Relaxed structures: Fm-3m Au(100) on P4/mmm FePt(100)

6 cells of Au(100) on 5 of FePt(100), with [01-3] along [02-1]; the film is strained by +4.9% and −4.9% in the plane and +0.3% along its normal. The learned potential PET-MAD placed the film on the substrate, for up to three pairs of terminations. DFT then relaxed up to 6 Å on each side of the interface, with the rest of the substrate held and the rest of the film rigid, and the same atoms of each slab alone.

The interface (Au36Fe25Pt25), relaxed in r2SCAN+rVV10:
86
Lattice="-5.4544 3.7091 0 -2.7272 -7.4183 0 0 0 38.4" pbc="T T F"
Pt -4.091 -5.564 6.906
Pt -6.818 -1.855 6.906
Pt -4.091 -1.855 6.906
Pt -1.364 -1.855 6.906
Pt -4.091 1.855 6.906
Fe -5.454 -3.709 8.269
Fe -2.727 -3.709 8.269
Fe -5.454 0 8.269
Fe -2.727 0 8.269
Fe 0 0 8.269
Pt -4.091 -5.564 9.633
Pt -6.818 -1.855 9.633
Pt -4.091 -1.855 9.633
Pt -1.364 -1.855 9.633
Pt -4.091 1.855 9.633
Fe -5.454 -3.709 10.996
Fe -2.727 -3.709 10.996
Fe -5.454 0 10.996
Fe -2.727 0 10.996
Fe 0 0 10.996
Pt -4.091 -5.564 12.36
Pt -6.818 -1.855 12.36
Pt -4.091 -1.855 12.36
Pt -1.364 -1.855 12.36
Pt -4.091 1.855 12.36
Fe -5.454 -3.709 13.724
Fe -2.727 -3.709 13.724
Fe -5.454 0 13.724
Fe -2.727 0 13.724
Fe 0 0 13.724
Pt -4.091 1.854 15.048
Pt -4.092 -5.559 15.076
Pt -6.819 -1.85 15.067
Pt -4.09 -1.858 15.067
Pt -1.362 -1.86 15.076
Fe -2.724 -7.408 16.394
Fe -5.471 -3.712 16.38
Fe -2.726 -3.708 16.406
Fe -5.441 0.001 16.383
Fe -2.73 -0.01 16.395
Pt -4.105 -5.553 17.804
Pt -4.1 -1.878 17.78
Pt -1.349 -1.856 17.804
Pt -6.808 -1.835 17.779
Pt -4.093 1.851 17.763
Fe -2.714 -3.708 18.941
Fe -8.153 -3.706 19.01
Fe -2.763 0 19.003
Fe -5.622 -3.752 19.081
Fe -5.302 0.037 19.092
Au -4.181 -5.479 20.591
Au -4.095 -2.108 20.554
Au -1.284 -1.925 20.594
Au -6.819 -1.623 20.559
Au -7.144 -4.271 21.319
Au -3.745 0.529 21.329
Au -2.727 -3.716 22.432
Au -1.356 -0.012 22.896
Au -5.207 -4.882 23.172
Au -6.797 -2.343 23.235
Au -4.138 -1.399 23.233
Au -5.697 1.143 23.166
Au -3.412 0.625 25.116
Au -4.777 3.05 25.119
Au -3.382 -5.606 25.163
Au -2.083 -1.844 25.153
Au -4.768 -3.136 25.261
Au -6.151 -0.602 25.259
Au -5.459 -4.961 27.253
Au -2.732 -3.725 27.253
Au -6.823 -2.489 27.253
Au -4.096 -1.252 27.253
Au -1.369 -0.016 27.253
Au -5.459 1.22 27.253
Au -3.418 -5.582 29.33
Au -4.781 -3.11 29.33
Au -2.054 -1.873 29.33
Au -6.145 -0.637 29.33
Au -3.418 0.6 29.33
Au -4.781 3.072 29.33
Au -5.464 -4.964 31.379
Au -2.737 -3.728 31.379
Au -6.828 -2.491 31.379
Au -4.1 -1.255 31.379
Au -1.373 -0.019 31.379
Au -5.464 1.218 31.379

The strained slab of Fm-3m Au(100) alone (Au36), relaxed in r2SCAN+rVV10:
36
Lattice="-5.4544 3.7091 0 -2.7272 -7.4183 0 0 0 24" pbc="T T F"
Au -3.418 -5.582 6.872
Au -4.782 -3.109 6.872
Au -2.055 -1.873 6.872
Au -6.146 -0.636 6.872
Au -3.418 0.6 6.872
Au -4.782 3.073 6.872
Au -5.464 -4.964 8.903
Au -2.737 -3.727 8.903
Au -6.827 -2.491 8.903
Au -4.1 -1.255 8.903
Au -1.373 -0.018 8.903
Au -5.464 1.218 8.903
Au -3.418 -5.582 10.955
Au -4.781 -3.109 10.955
Au -2.054 -1.873 10.955
Au -6.145 -0.637 10.955
Au -3.418 0.6 10.955
Au -4.781 3.073 10.955
Au -5.461 -4.965 13.032
Au -2.734 -3.729 13.032
Au -6.825 -2.492 13.032
Au -4.098 -1.256 13.032
Au -1.371 -0.019 13.032
Au -5.461 1.217 13.032
Au -3.42 -5.586 15.109
Au -4.783 -3.113 15.109
Au -2.056 -1.877 15.109
Au -6.147 -0.64 15.109
Au -3.42 0.596 15.109
Au -4.783 3.069 15.109
Au -5.466 -4.968 17.159
Au -2.739 -3.731 17.159
Au -6.83 -2.495 17.159
Au -4.103 -1.258 17.159
Au -1.375 -0.022 17.159
Au -5.466 1.214 17.159

The interface (Au36Fe25Pt25), relaxed in r2SCAN+rVV10:
86
Lattice="-5.4544 3.7091 0 -2.7272 -7.4183 0 0 0 38.4" pbc="T T F"
Fe -5.454 -3.709 6.795
Fe -2.727 -3.709 6.795
Fe -5.454 0 6.795
Fe -2.727 0 6.795
Fe 0 0 6.795
Pt -4.091 -5.564 8.159
Pt -6.818 -1.855 8.159
Pt -4.091 -1.855 8.159
Pt -1.364 -1.855 8.159
Pt -4.091 1.855 8.159
Fe -5.454 -3.709 9.522
Fe -2.727 -3.709 9.522
Fe -5.454 0 9.522
Fe -2.727 0 9.522
Fe 0 0 9.522
Pt -4.091 -5.564 10.886
Pt -6.818 -1.855 10.886
Pt -4.091 -1.855 10.886
Pt -1.364 -1.855 10.886
Pt -4.091 1.855 10.886
Fe -5.454 -3.709 12.249
Fe -2.727 -3.709 12.249
Fe -5.454 0 12.249
Fe -2.727 0 12.249
Fe 0 0 12.249
Pt -4.091 -5.564 13.613
Pt -6.818 -1.855 13.613
Pt -4.091 -1.855 13.613
Pt -1.364 -1.855 13.613
Pt -4.091 1.855 13.613
Fe -2.727 -7.417 14.945
Fe -5.455 -0.002 14.944
Fe -2.727 0 14.939
Fe -5.447 -3.706 14.963
Fe -2.736 -3.712 14.964
Pt -4.087 -5.563 16.337
Pt -6.819 -1.854 16.335
Pt -4.095 -1.854 16.337
Pt -1.37 -1.858 16.308
Pt -4.084 1.857 16.304
Fe -8.132 -3.714 17.713
Fe -5.506 0.005 17.714
Fe -2.725 -0.002 17.705
Fe -5.419 -3.716 17.78
Fe -2.764 -3.7 17.782
Pt -6.82 -1.855 19.038
Pt -1.376 -1.772 18.988
Pt -4.075 1.772 18.978
Pt -4.084 -5.651 19.056
Pt -4.1 -1.766 19.057
Au -5.519 -3.821 20.662
Au -2.671 -3.593 20.661
Au -2.732 -0.004 20.851
Au -2.707 -6.461 21.325
Au -5.495 -0.945 21.32
Au -5.432 1.864 21.251
Au -4.856 -5.518 22.938
Au -3.364 -1.91 22.935
Au -2.066 -4.354 23.269
Au -6.142 -3.069 23.268
Au -0.875 -0.602 23.444
Au -4.623 0.59 23.458
Au -4.106 -3.714 25.162
Au -2.759 -6.155 25.345
Au -1.419 -2.528 25.326
Au -4.069 2.523 25.326
Au -5.457 -1.275 25.351
Au -2.742 -0.004 25.388
Au -4.789 -5.568 27.39
Au -2.062 -4.332 27.39
Au -6.153 -3.096 27.39
Au -3.426 -1.859 27.39
Au -0.699 -0.623 27.39
Au -4.789 0.614 27.39
Au -2.748 -6.189 29.466
Au -4.111 -3.716 29.466
Au -1.384 -2.48 29.466
Au -5.475 -1.244 29.466
Au -2.748 -0.007 29.466
Au -4.111 2.465 29.466
Au -4.794 -5.571 31.516
Au -2.067 -4.335 31.516
Au -6.158 -3.098 31.516
Au -3.431 -1.862 31.516
Au -0.704 -0.625 31.516
Au -4.794 0.611 31.516
